Relaxed structures from a DFT study of the etch step (*N)2Si(OH)2 + H2O(g) → (*N)Si(OH)3 + *NH (H2O breaking the Si-N back bond; once the site has reacted with 1 H2O) on amorphous Si3N4 with 4.3 NH2 and 4.3 NH per nm²

They can include metastable forms, forms that only their symmetry keeps from distorting, and reference structures, such as a clean host or a free molecule. Many lattices were held, and may come from another functional. Learned potentials proposed many of the starting structures, and made any amorphous part.

A slab (31 H, 45 N, 3 O and 31 Si atoms), relaxed in r2SCAN+rVV10 with the first 39 atoms held:
110
Lattice="10.7284 0 0 0.5929 10.8538 0 0 0 25" pbc="T T F"
H 2.188 4.547 6
H 5.754 2.33 6.18
H 10.494 4.261 6.169
H 3.997 7.335 6.398
H 6.981 8.052 6.418
H 3.483 2.948 6.589
H 6.258 10.457 6.727
H 5.228 4.859 6.786
Si 1.007 4.577 6.898
H 1.956 8.568 7.009
H 10.335 1.802 7.179
N 3.734 6.919 7.282
Si 5.192 1.868 7.478
N 3.711 2.662 7.536
N 8.811 6.255 7.483
H 2.967 10.382 7.474
N 5.474 0.144 7.553
H 8.732 0.884 7.606
H 11.187 8.916 7.608
N 0.959 6.191 7.706
Si 7.428 7.49 7.714
N 8.138 0.096 7.828
Si 4.791 5.75 7.882
Si 2.231 7.385 7.867
N 10.335 8.554 8.019
N 1.193 3.546 8.275
Si 10.277 6.88 8.401
N 3.258 10.443 8.433
Si 10.619 2.415 8.501
N 6.178 6.616 8.522
Si 6.697 0.455 8.707
N 6.376 2.136 8.839
Si 2.889 3.427 8.774
Si 9.291 9.658 8.783
Si 8.696 4.95 8.914
N 7.897 8.588 8.904
N 9.094 3.269 8.985
N 3.942 4.813 9.137
N 2.371 7.853 9.543
Si 2.258 0.789 9.62
N 0.539 1.139 9.554
Si 3.497 9.256 9.626
Si 7.486 3.031 9.842
N 9.811 5.968 9.772
N 7.283 4.745 9.903
N 3.037 2.273 10.024
N 4.992 8.623 10.002
Si 6.651 8.919 10.049
Si 6.448 6.214 10.218
N 7.109 10.532 10.344
N 9.65 10.524 10.317
Si 3.969 5.107 10.821
N 3.435 10.553 10.802
Si 10.53 0.274 10.899
H 0.288 3.697 11.012
Si 1.991 7.085 11.132
N 7.073 7.593 11.103
N 5.049 6.296 11.256
N 2.393 5.384 11.425
Si 10.05 5.751 11.427
N 7.738 2.424 11.452
N 4.703 3.775 11.535
Si 8.431 10.332 11.516
Si 3.681 2.463 11.623
Si 4.714 7.957 11.625
N 0.972 9.699 11.616
N 10.311 4.052 11.652
N 0.392 7.066 11.716
N 4.747 1.261 12.228
N 10.517 1.398 12.242
N 3.05 8.028 12.163
Si 9.348 2.728 12.266
Si 4.378 10.712 12.259
H 5.13 3.998 12.434
Si 10.658 8.572 12.418
N 8.982 8.865 12.381
Si 6.44 1.757 12.55
N 8.803 6.047 12.561
Si 7.95 7.51 12.556
N 5.271 9.29 12.594
N 2.341 2.798 12.717
N 7.379 0.371 12.901
Si 2.143 9.409 12.851
Si 2.207 4.521 12.968
Si 1.282 1.499 13.24
H 8.552 5.285 13.186
N 2.346 0.04 13.298
H 5.807 9.144 13.444
H 10.837 4.88 13.707
N 6.212 2.862 13.825
H 7.927 10.688 13.755
N 9.028 3.22 13.894
O 3.517 4.897 13.937
N 0.88 8.796 13.874
O 1.023 5.029 13.966
N 7.03 7.624 14.026
H 6.872 3.58 14.071
H 6.373 6.87 14.2
H 3.455 5.797 14.277
H 8.382 2.617 14.392
H 9.908 3.148 14.417
H 5.467 2.746 14.505
H 1.007 8.058 14.555
N 0.736 1.881 14.825
H 7.607 7.731 14.853
H 3.573 1.788 14.957
H 3.591 3.312 15.109
H 0.132 1.175 15.232
H 1.467 2.116 15.49
O 3.783 2.487 15.591

A slab (31 H, 45 N, 3 O and 31 Si atoms), relaxed in r2SCAN+rVV10 with the first 39 atoms held:
110
Lattice="10.7284 0 0 0.5929 10.8538 0 0 0 25" pbc="T T F"
H 2.188 4.547 6
H 5.754 2.33 6.18
H 10.494 4.261 6.169
H 3.997 7.335 6.398
H 6.981 8.052 6.418
H 3.483 2.948 6.589
H 6.258 10.457 6.727
H 5.228 4.859 6.786
Si 1.007 4.577 6.898
H 1.956 8.568 7.009
H 10.335 1.802 7.179
N 3.734 6.919 7.282
Si 5.192 1.868 7.478
N 3.711 2.662 7.536
N 8.811 6.255 7.483
H 2.967 10.382 7.474
N 5.474 0.144 7.553
H 8.732 0.884 7.606
H 11.187 8.916 7.608
N 0.959 6.191 7.706
Si 7.428 7.49 7.714
N 8.138 0.096 7.828
Si 4.791 5.75 7.882
Si 2.231 7.385 7.867
N 10.335 8.554 8.019
N 1.193 3.546 8.275
Si 10.277 6.88 8.401
N 3.258 10.443 8.433
Si 10.619 2.415 8.501
N 6.178 6.616 8.522
Si 6.697 0.455 8.707
N 6.376 2.136 8.839
Si 2.889 3.427 8.774
Si 9.291 9.658 8.783
Si 8.696 4.95 8.914
N 7.897 8.588 8.904
N 9.094 3.269 8.985
N 3.942 4.813 9.137
N 2.371 7.853 9.543
N 0.538 1.135 9.543
Si 2.256 0.792 9.616
Si 3.495 9.267 9.639
Si 7.49 3.024 9.844
N 9.816 5.959 9.777
N 7.287 4.741 9.9
N 3.017 2.281 10.021
N 4.998 8.627 9.973
Si 6.649 8.935 10.031
Si 6.458 6.206 10.214
N 7.116 10.537 10.339
N 9.65 10.523 10.297
N 3.442 10.574 10.806
Si 10.53 0.259 10.872
Si 3.983 5.085 10.853
Si 2.022 7.117 11.114
N 7.026 7.62 11.116
H 0.416 3.67 11.192
N 5.078 6.271 11.256
N 7.748 2.403 11.446
Si 10.073 5.729 11.434
N 4.715 3.726 11.518
Si 8.444 10.326 11.5
Si 3.686 2.41 11.606
N 2.515 5.491 11.623
Si 4.796 7.955 11.594
N 0.978 9.676 11.567
N 10.342 4.031 11.705
N 0.425 7.044 11.704
N 3.096 8.098 12.085
N 4.779 1.22 12.202
N 10.498 1.347 12.234
Si 9.35 2.697 12.275
N 8.994 8.847 12.323
Si 4.377 10.689 12.286
H 5.134 3.967 12.411
Si 10.662 8.555 12.379
Si 6.446 1.716 12.547
N 8.78 6.033 12.512
Si 7.959 7.507 12.539
N 5.286 9.273 12.607
N 2.361 2.541 12.718
Si 2.13 9.388 12.823
N 7.415 0.351 12.898
Si 1.248 1.333 13.248
H 0.497 4.392 13.234
H 8.624 5.326 13.226
N 2.948 10.779 13.343
Si 2.452 5.326 13.408
H 5.96 9.196 13.361
H 2.805 2.834 13.595
H 3.135 7.36 13.631
H 7.965 10.662 13.749
N 0.858 8.784 13.832
N 6.224 2.746 13.894
N 8.994 3.19 13.893
O 0.995 4.877 13.932
N 7.097 7.677 14.032
H 6.851 3.515 14.083
O 3.664 4.363 14.071
H 5.286 2.919 14.221
H 6.331 7.044 14.231
O 2.848 6.668 14.267
H 8.447 2.535 14.442
H 9.855 3.356 14.413
H 1.01 8.052 14.515
N 0.7 1.695 14.833
H 4.039 4.904 14.775
H 7.7 7.721 14.845
H 10.605 1.172 15.106
H 1.396 1.588 15.561

A slab (31 H, 45 N, 3 O and 31 Si atoms), relaxed in r2SCAN+rVV10 with the first 39 atoms held:
110
Lattice="10.7284 0 0 0.5929 10.8538 0 0 0 25" pbc="T T F"
H 2.188 4.547 6
H 5.754 2.33 6.18
H 10.494 4.261 6.169
H 3.997 7.335 6.398
H 6.981 8.052 6.418
H 3.483 2.948 6.589
H 6.258 10.457 6.727
H 5.228 4.859 6.786
Si 1.007 4.577 6.898
H 1.956 8.568 7.009
H 10.335 1.802 7.179
N 3.734 6.919 7.282
Si 5.192 1.868 7.478
N 3.711 2.662 7.536
N 8.811 6.255 7.483
H 2.967 10.382 7.474
N 5.474 0.144 7.553
H 8.732 0.884 7.606
H 11.187 8.916 7.608
N 0.959 6.191 7.706
Si 7.428 7.49 7.714
N 8.138 0.096 7.828
Si 4.791 5.75 7.882
Si 2.231 7.385 7.867
N 10.335 8.554 8.019
N 1.193 3.546 8.275
Si 10.277 6.88 8.401
N 3.258 10.443 8.433
Si 10.619 2.415 8.501
N 6.178 6.616 8.522
Si 6.697 0.455 8.707
N 6.376 2.136 8.839
Si 2.889 3.427 8.774
Si 9.291 9.658 8.783
Si 8.696 4.95 8.914
N 7.897 8.588 8.904
N 9.094 3.269 8.985
N 3.942 4.813 9.137
N 2.371 7.853 9.543
Si 2.256 0.792 9.616
N 0.539 1.147 9.556
Si 3.483 9.258 9.637
Si 7.482 3.033 9.849
N 9.807 5.971 9.773
N 7.285 4.752 9.907
N 3.038 2.275 10.022
N 4.991 8.642 10.001
Si 6.643 8.933 10.029
Si 6.44 6.217 10.223
N 7.113 10.535 10.346
N 9.654 10.542 10.304
Si 3.972 5.091 10.819
N 3.415 10.559 10.804
Si 10.533 0.282 10.902
H 0.314 3.682 11.077
Si 2.018 7.075 11.134
N 5.043 6.284 11.246
N 6.995 7.639 11.152
N 2.413 5.375 11.444
Si 10.061 5.746 11.427
N 7.72 2.42 11.46
N 4.729 3.755 11.524
Si 8.447 10.319 11.501
Si 3.682 2.454 11.62
Si 4.759 7.955 11.623
N 0.965 9.7 11.607
N 10.299 4.048 11.668
N 0.416 7.049 11.71
N 3.072 8.055 12.125
N 4.736 1.229 12.202
N 10.514 1.402 12.252
Si 9.332 2.727 12.279
N 9.006 8.848 12.324
Si 4.331 10.708 12.277
H 5.099 4.037 12.427
Si 10.673 8.553 12.395
Si 6.415 1.727 12.543
N 8.793 6.053 12.535
Si 7.957 7.52 12.564
N 2.364 2.804 12.727
N 5.174 9.263 12.732
Si 2.13 9.4 12.844
N 7.328 0.318 12.885
Si 2.287 4.534 13.021
H 6.109 9.407 13.1
Si 1.291 1.516 13.245
H 8.555 5.301 13.178
N 2.309 0.038 13.302
H 10.902 4.784 13.675
H 8.046 10.739 13.787
N 6.177 2.749 13.903
N 8.978 3.212 13.898
O 3.608 4.902 13.93
N 0.88 8.761 13.862
H 6.7 3.602 14.036
O 1.06 5.008 13.981
N 7.121 7.697 14.055
H 5.236 2.847 14.26
H 3.672 5.816 14.259
H 6.26 7.2 14.253
H 4.414 8.289 14.312
H 8.273 2.672 14.388
H 9.837 3.113 14.451
H 1.051 7.988 14.494
N 0.745 1.925 14.827
O 4.119 7.577 14.921
H 7.725 7.65 14.868
H 0.226 1.187 15.29
H 1.469 2.26 15.451
H 4.305 7.896 15.81

A slab (31 H, 45 N, 3 O and 31 Si atoms), relaxed in r2SCAN+rVV10 with the first 39 atoms held:
110
Lattice="10.7284 0 0 0.5929 10.8538 0 0 0 25" pbc="T T F"
H 2.188 4.547 6
H 5.754 2.33 6.18
H 10.494 4.261 6.169
H 3.997 7.335 6.398
H 6.981 8.052 6.418
H 3.483 2.948 6.589
H 6.258 10.457 6.727
H 5.228 4.859 6.786
Si 1.007 4.577 6.898
H 1.956 8.568 7.009
H 10.335 1.802 7.179
N 3.734 6.919 7.282
Si 5.192 1.868 7.478
N 3.711 2.662 7.536
N 8.811 6.255 7.483
H 2.967 10.382 7.474
N 5.474 0.144 7.553
H 8.732 0.884 7.606
H 11.187 8.916 7.608
N 0.959 6.191 7.706
Si 7.428 7.49 7.714
N 8.138 0.096 7.828
Si 4.791 5.75 7.882
Si 2.231 7.385 7.867
N 10.335 8.554 8.019
N 1.193 3.546 8.275
Si 10.277 6.88 8.401
N 3.258 10.443 8.433
Si 10.619 2.415 8.501
N 6.178 6.616 8.522
Si 6.697 0.455 8.707
N 6.376 2.136 8.839
Si 2.889 3.427 8.774
Si 9.291 9.658 8.783
Si 8.696 4.95 8.914
N 7.897 8.588 8.904
N 9.094 3.269 8.985
N 3.942 4.813 9.137
N 2.371 7.853 9.543
Si 2.258 0.789 9.62
N 0.538 1.139 9.554
Si 3.497 9.256 9.626
Si 7.486 3.031 9.842
N 9.811 5.967 9.772
N 7.284 4.745 9.903
N 3.036 2.273 10.024
N 4.992 8.624 10.003
Si 6.651 8.919 10.048
Si 6.448 6.214 10.218
N 7.109 10.532 10.345
N 9.65 10.523 10.317
Si 3.97 5.107 10.821
N 3.434 10.553 10.802
Si 10.529 0.274 10.899
H 0.288 3.697 11.01
Si 1.992 7.085 11.132
N 7.073 7.593 11.103
N 5.049 6.296 11.256
N 2.394 5.384 11.426
Si 10.051 5.751 11.427
N 7.737 2.424 11.452
N 4.703 3.775 11.535
Si 8.431 10.33 11.516
Si 3.681 2.463 11.623
Si 4.714 7.957 11.625
N 0.972 9.7 11.617
N 10.312 4.052 11.652
N 0.393 7.066 11.716
N 4.746 1.261 12.228
N 10.516 1.397 12.242
N 3.051 8.029 12.162
Si 9.348 2.728 12.266
Si 4.378 10.712 12.259
H 5.13 3.997 12.434
Si 10.659 8.571 12.418
N 8.982 8.864 12.382
Si 6.439 1.756 12.551
N 8.806 6.048 12.562
Si 7.95 7.509 12.556
N 5.27 9.291 12.594
N 2.339 2.798 12.716
N 7.378 0.37 12.901
Si 2.143 9.409 12.852
Si 2.208 4.521 12.969
Si 1.281 1.499 13.24
H 8.55 5.284 13.183
N 2.345 0.041 13.298
H 5.81 9.146 13.443
H 10.838 4.888 13.707
N 6.211 2.86 13.825
H 7.929 10.688 13.756
N 9.027 3.221 13.893
O 3.518 4.891 13.939
N 0.88 8.795 13.875
O 1.025 5.031 13.966
N 7.025 7.619 14.022
H 6.873 3.576 14.074
H 6.357 6.871 14.184
H 3.452 5.785 14.294
H 8.383 2.616 14.392
H 9.908 3.153 14.415
H 5.467 2.742 14.506
H 1.007 8.056 14.554
N 0.735 1.881 14.824
H 7.597 7.71 14.855
H 3.569 1.784 14.956
H 3.59 3.307 15.107
H 0.127 1.178 15.23
H 1.464 2.114 15.491
O 3.781 2.483 15.589

A slab (31 H, 45 N, 3 O and 31 Si atoms), relaxed in r2SCAN+rVV10 with the first 39 atoms held:
110
Lattice="10.7284 0 0 0.5929 10.8538 0 0 0 25" pbc="T T F"
H 2.188 4.547 6
H 5.754 2.33 6.18
H 10.494 4.261 6.169
H 3.997 7.335 6.398
H 6.981 8.052 6.418
H 3.483 2.948 6.589
H 6.258 10.457 6.727
H 5.228 4.859 6.786
Si 1.007 4.577 6.898
H 1.956 8.568 7.009
H 10.335 1.802 7.179
N 3.734 6.919 7.282
Si 5.192 1.868 7.478
N 3.711 2.662 7.536
N 8.811 6.255 7.483
H 2.967 10.382 7.474
N 5.474 0.144 7.553
H 8.732 0.884 7.606
H 11.187 8.916 7.608
N 0.959 6.191 7.706
Si 7.428 7.49 7.714
N 8.138 0.096 7.828
Si 4.791 5.75 7.882
Si 2.231 7.385 7.867
N 10.335 8.554 8.019
N 1.193 3.546 8.275
Si 10.277 6.88 8.401
N 3.258 10.443 8.433
Si 10.619 2.415 8.501
N 6.178 6.616 8.522
Si 6.697 0.455 8.707
N 6.376 2.136 8.839
Si 2.889 3.427 8.774
Si 9.291 9.658 8.783
Si 8.696 4.95 8.914
N 7.897 8.588 8.904
N 9.094 3.269 8.985
N 3.942 4.813 9.137
N 2.371 7.853 9.543
Si 2.259 0.79 9.621
N 0.539 1.142 9.56
Si 3.494 9.259 9.625
Si 7.488 3.026 9.846
N 9.809 5.975 9.778
N 7.281 4.742 9.903
N 3.045 2.27 10.017
N 4.99 8.626 9.995
Si 6.649 8.921 10.044
Si 6.445 6.209 10.219
N 7.111 10.531 10.343
N 9.652 10.526 10.318
Si 3.962 5.105 10.816
N 3.43 10.55 10.806
Si 10.533 0.274 10.907
H 0.232 3.692 10.909
Si 1.982 7.087 11.123
N 7.053 7.599 11.105
N 5.04 6.294 11.258
N 2.369 5.38 11.393
Si 10.051 5.738 11.439
N 7.745 2.408 11.45
N 4.691 3.783 11.545
Si 8.431 10.338 11.514
Si 3.684 2.46 11.618
N 10.309 4.039 11.607
Si 4.724 7.961 11.616
N 0.97 9.685 11.607
N 0.393 7.057 11.737
N 4.751 1.259 12.207
N 3.054 8.012 12.166
N 10.524 1.391 12.259
Si 9.367 2.726 12.254
Si 4.38 10.716 12.264
H 5.148 3.983 12.437
Si 10.652 8.569 12.418
N 8.976 8.862 12.376
N 8.78 6.04 12.541
Si 6.44 1.752 12.562
Si 7.945 7.508 12.55
N 5.269 9.291 12.593
N 2.327 2.797 12.686
Si 2.143 9.402 12.84
N 7.391 0.373 12.908
Si 2.161 4.502 12.915
H 8.517 5.288 13.17
N 2.343 0.022 13.298
Si 1.313 1.481 13.259
H 5.786 9.131 13.452
H 3.657 5.968 13.677
N 6.175 2.848 13.834
H 7.917 10.676 13.753
N 9.033 3.274 13.865
O 0.857 4.827 13.89
O 3.386 5.07 13.908
N 0.876 8.811 13.873
N 7.033 7.617 14.027
H 6.936 3.395 14.208
H 9.829 3.806 14.21
H 6.462 6.81 14.258
H 8.759 2.567 14.536
H 5.402 2.698 14.481
H 0.995 8.115 14.595
H 1.176 5.311 14.66
H 7.601 7.838 14.837
N 1.009 1.744 14.936
H 0.346 2.454 15.209
H 3.698 3.708 15.279
H 0.817 0.888 15.444
H 2.956 2.397 15.52
O 3.792 2.854 15.726

A slab (31 H, 45 N, 3 O and 31 Si atoms), relaxed in r2SCAN+rVV10 with the first 39 atoms held:
110
Lattice="10.7284 0 0 0.5929 10.8538 0 0 0 25" pbc="T T F"
H 2.188 4.547 6
H 5.754 2.33 6.18
H 10.494 4.261 6.169
H 3.997 7.335 6.398
H 6.981 8.052 6.418
H 3.483 2.948 6.589
H 6.258 10.457 6.727
H 5.228 4.859 6.786
Si 1.007 4.577 6.898
H 1.956 8.568 7.009
H 10.335 1.802 7.179
N 3.734 6.919 7.282
Si 5.192 1.868 7.478
N 3.711 2.662 7.536
N 8.811 6.255 7.483
H 2.967 10.382 7.474
N 5.474 0.144 7.553
H 8.732 0.884 7.606
H 11.187 8.916 7.608
N 0.959 6.191 7.706
Si 7.428 7.49 7.714
N 8.138 0.096 7.828
Si 4.791 5.75 7.882
Si 2.231 7.385 7.867
N 10.335 8.554 8.019
N 1.193 3.546 8.275
Si 10.277 6.88 8.401
N 3.258 10.443 8.433
Si 10.619 2.415 8.501
N 6.178 6.616 8.522
Si 6.697 0.455 8.707
N 6.376 2.136 8.839
Si 2.889 3.427 8.774
Si 9.291 9.658 8.783
Si 8.696 4.95 8.914
N 7.897 8.588 8.904
N 9.094 3.269 8.985
N 3.942 4.813 9.137
N 2.371 7.853 9.543
Si 2.258 0.789 9.622
N 0.539 1.141 9.557
Si 3.496 9.257 9.625
Si 7.485 3.031 9.847
N 9.812 5.966 9.773
N 7.282 4.745 9.901
N 3.036 2.274 10.025
N 4.991 8.622 9.999
Si 6.649 8.92 10.047
Si 6.448 6.213 10.218
N 7.11 10.531 10.343
N 9.65 10.53 10.318
Si 3.969 5.107 10.816
N 3.433 10.549 10.801
Si 10.532 0.277 10.906
H 0.281 3.685 11.013
Si 1.988 7.084 11.127
N 7.068 7.595 11.103
N 5.048 6.295 11.258
N 2.386 5.382 11.408
Si 10.05 5.744 11.429
N 7.73 2.429 11.462
N 4.713 3.776 11.528
Si 8.432 10.331 11.515
Si 3.686 2.464 11.622
Si 4.715 7.959 11.622
N 0.97 9.692 11.61
N 10.306 4.044 11.654
N 0.391 7.061 11.716
N 4.748 1.254 12.206
N 3.05 8.018 12.167
N 10.528 1.397 12.254
Si 9.347 2.72 12.278
Si 4.373 10.712 12.264
H 5.121 4.016 12.428
Si 10.657 8.567 12.414
N 8.981 8.863 12.376
Si 6.429 1.747 12.553
N 8.791 6.041 12.55
Si 7.95 7.508 12.552
N 5.268 9.289 12.594
N 2.357 2.81 12.722
Si 2.138 9.408 12.848
N 7.378 0.368 12.9
Si 2.2 4.527 12.954
H 8.58 5.296 13.21
N 2.339 0.033 13.292
Si 1.306 1.504 13.254
H 5.813 9.148 13.438
H 10.838 4.751 13.737
H 7.943 10.692 13.76
N 6.176 2.797 13.877
N 9.024 3.207 13.906
O 3.512 5.009 13.886
H 3.541 5.974 13.946
N 0.877 8.791 13.872
O 1.01 5.011 13.955
N 7.036 7.626 14.026
H 6.746 3.597 14.099
H 6.391 6.866 14.216
H 5.333 2.736 14.438
H 8.309 2.667 14.383
H 9.883 3.064 14.453
H 1.008 8.044 14.543
N 0.788 1.913 14.841
H 7.613 7.759 14.849
H 0.258 1.18 15.301
H 3.591 3.856 15.277
H 1.566 2.188 15.438
O 3.676 3.03 15.794
H 3.904 3.31 16.685

A slab (31 H, 45 N, 3 O and 31 Si atoms), relaxed in r2SCAN+rVV10 with the first 39 atoms held:
110
Lattice="10.7284 0 0 0.5929 10.8538 0 0 0 25" pbc="T T F"
H 2.188 4.547 6
H 5.754 2.33 6.18
H 10.494 4.261 6.169
H 3.997 7.335 6.398
H 6.981 8.052 6.418
H 3.483 2.948 6.589
H 6.258 10.457 6.727
H 5.228 4.859 6.786
Si 1.007 4.577 6.898
H 1.956 8.568 7.009
H 10.335 1.802 7.179
N 3.734 6.919 7.282
Si 5.192 1.868 7.478
N 3.711 2.662 7.536
N 8.811 6.255 7.483
H 2.967 10.382 7.474
N 5.474 0.144 7.553
H 8.732 0.884 7.606
H 11.187 8.916 7.608
N 0.959 6.191 7.706
Si 7.428 7.49 7.714
N 8.138 0.096 7.828
Si 4.791 5.75 7.882
Si 2.231 7.385 7.867
N 10.335 8.554 8.019
N 1.193 3.546 8.275
Si 10.277 6.88 8.401
N 3.258 10.443 8.433
Si 10.619 2.415 8.501
N 6.178 6.616 8.522
Si 6.697 0.455 8.707
N 6.376 2.136 8.839
Si 2.889 3.427 8.774
Si 9.291 9.658 8.783
Si 8.696 4.95 8.914
N 7.897 8.588 8.904
N 9.094 3.269 8.985
N 3.942 4.813 9.137
N 2.371 7.853 9.543
N 0.522 1.115 9.545
Si 2.246 0.792 9.628
Si 3.487 9.261 9.623
Si 7.489 3.025 9.848
N 9.812 5.959 9.782
N 7.28 4.738 9.901
N 4.977 8.619 9.997
Si 6.64 8.912 10.042
N 2.978 2.297 10.076
Si 6.434 6.198 10.217
N 7.101 10.525 10.341
N 9.643 10.501 10.326
Si 3.926 5.098 10.81
N 3.406 10.546 10.808
Si 10.528 0.245 10.9
N 2.292 5.438 11.108
Si 1.935 7.123 11.072
N 7.051 7.584 11.095
H 0.355 3.694 11.183
N 5.031 6.271 11.25
Si 10.025 5.746 11.448
N 7.73 2.418 11.464
Si 8.415 10.323 11.519
N 4.591 3.791 11.62
Si 4.699 7.928 11.608
N 0.954 9.661 11.641
Si 3.603 2.459 11.708
N 10.329 4.06 11.762
N 11.099 7.048 11.762
H 1.896 5.018 11.939
N 4.721 1.239 12.206
N 10.518 1.372 12.239
N 3.031 7.962 12.16
Si 9.344 2.698 12.296
Si 4.368 10.678 12.26
N 8.947 8.854 12.398
H 5.002 4.073 12.505
N 8.751 6.035 12.548
Si 10.621 8.554 12.453
Si 6.399 1.738 12.554
Si 7.907 7.5 12.56
N 5.268 9.256 12.574
N 7.371 0.372 12.904
N 2.342 2.64 12.924
Si 2.133 9.314 12.867
H 8.504 5.286 13.187
Si 1.258 1.305 13.302
N 2.945 10.761 13.328
H 0.463 4.421 13.433
H 5.747 9.093 13.456
H 3.223 5.845 13.637
H 7.88 10.669 13.743
N 6.142 2.781 13.879
N 8.964 3.155 13.919
N 0.856 8.754 13.904
O 3.538 5.009 14.005
N 6.982 7.594 14.026
H 6.786 3.496 14.174
Si 2.429 3.82 14.218
H 6.299 6.858 14.185
O 0.932 4.491 14.296
H 5.295 2.74 14.428
H 8.437 2.508 14.491
H 9.718 3.578 14.451
H 0.963 8.013 14.586
H 7.549 7.681 14.862
N 0.752 1.373 14.957
H 10.566 1.763 15.142
H 0.8 0.448 15.372
O 2.892 3.152 15.623
H 2.308 2.392 15.804

A slab (31 H, 45 N, 3 O and 31 Si atoms), relaxed in r2SCAN+rVV10 with the first 39 atoms held:
110
Lattice="10.7284 0 0 0.5929 10.8538 0 0 0 25" pbc="T T F"
H 2.188 4.547 6
H 5.754 2.33 6.18
H 10.494 4.261 6.169
H 3.997 7.335 6.398
H 6.981 8.052 6.418
H 3.483 2.948 6.589
H 6.258 10.457 6.727
H 5.228 4.859 6.786
Si 1.007 4.577 6.898
H 1.956 8.568 7.009
H 10.335 1.802 7.179
N 3.734 6.919 7.282
Si 5.192 1.868 7.478
N 3.711 2.662 7.536
N 8.811 6.255 7.483
H 2.967 10.382 7.474
N 5.474 0.144 7.553
H 8.732 0.884 7.606
H 11.187 8.916 7.608
N 0.959 6.191 7.706
Si 7.428 7.49 7.714
N 8.138 0.096 7.828
Si 4.791 5.75 7.882
Si 2.231 7.385 7.867
N 10.335 8.554 8.019
N 1.193 3.546 8.275
Si 10.277 6.88 8.401
N 3.258 10.443 8.433
Si 10.619 2.415 8.501
N 6.178 6.616 8.522
Si 6.697 0.455 8.707
N 6.376 2.136 8.839
Si 2.889 3.427 8.774
Si 9.291 9.658 8.783
Si 8.696 4.95 8.914
N 7.897 8.588 8.904
N 9.094 3.269 8.985
N 3.942 4.813 9.137
N 2.371 7.853 9.543
N 0.521 1.115 9.548
Si 2.247 0.793 9.631
Si 3.488 9.26 9.623
Si 7.495 3.022 9.843
N 9.806 5.972 9.782
N 7.278 4.734 9.901
N 4.977 8.619 9.998
Si 6.64 8.909 10.042
N 2.97 2.303 10.089
Si 6.432 6.195 10.214
N 7.1 10.524 10.343
N 9.643 10.496 10.324
Si 3.917 5.1 10.813
N 3.413 10.547 10.809
Si 10.527 0.238 10.896
H 0.327 3.689 11.058
N 2.286 5.437 11.105
Si 1.933 7.12 11.071
N 7.048 7.579 11.094
N 5.027 6.27 11.246
N 7.745 2.401 11.448
Si 10.037 5.729 11.447
Si 8.416 10.32 11.517
N 4.562 3.803 11.648
Si 4.699 7.927 11.609
N 0.956 9.656 11.636
Si 3.599 2.457 11.722
N 10.325 4.042 11.671
N 11.103 7.041 11.769
H 1.834 4.953 11.872
N 4.727 1.245 12.219
N 10.513 1.36 12.242
N 3.03 7.962 12.159
Si 9.367 2.719 12.264
Si 4.374 10.681 12.261
Si 10.621 8.547 12.448
N 8.948 8.848 12.393
Si 6.422 1.741 12.546
H 5.052 4.058 12.499
N 8.764 6.027 12.549
Si 7.914 7.487 12.551
N 5.268 9.255 12.577
N 7.379 0.367 12.908
Si 2.134 9.316 12.864
N 2.331 2.637 12.957
H 8.512 5.273 13.18
Si 1.239 1.299 13.29
N 2.944 10.766 13.322
H 5.755 9.094 13.455
H 2.918 5.863 13.551
H 7.848 10.646 13.731
N 6.194 2.834 13.829
N 9.017 3.243 13.874
N 0.853 8.762 13.901
O 3.329 5.126 14.021
N 6.98 7.581 14.016
H 6.91 3.478 14.125
H 6.271 6.864 14.141
Si 2.563 3.714 14.3
H 9.827 3.689 14.295
H 5.382 2.779 14.431
H 8.615 2.577 14.52
H 0.959 8.032 14.594
N 0.603 1.399 14.914
H 7.55 7.603 14.855
H 10.404 0.993 14.97
O 1.147 4.047 15.04
H 0.743 3.164 15.249
O 3.564 2.903 15.338
H 1.2 0.903 15.568
H 3.686 3.344 16.185
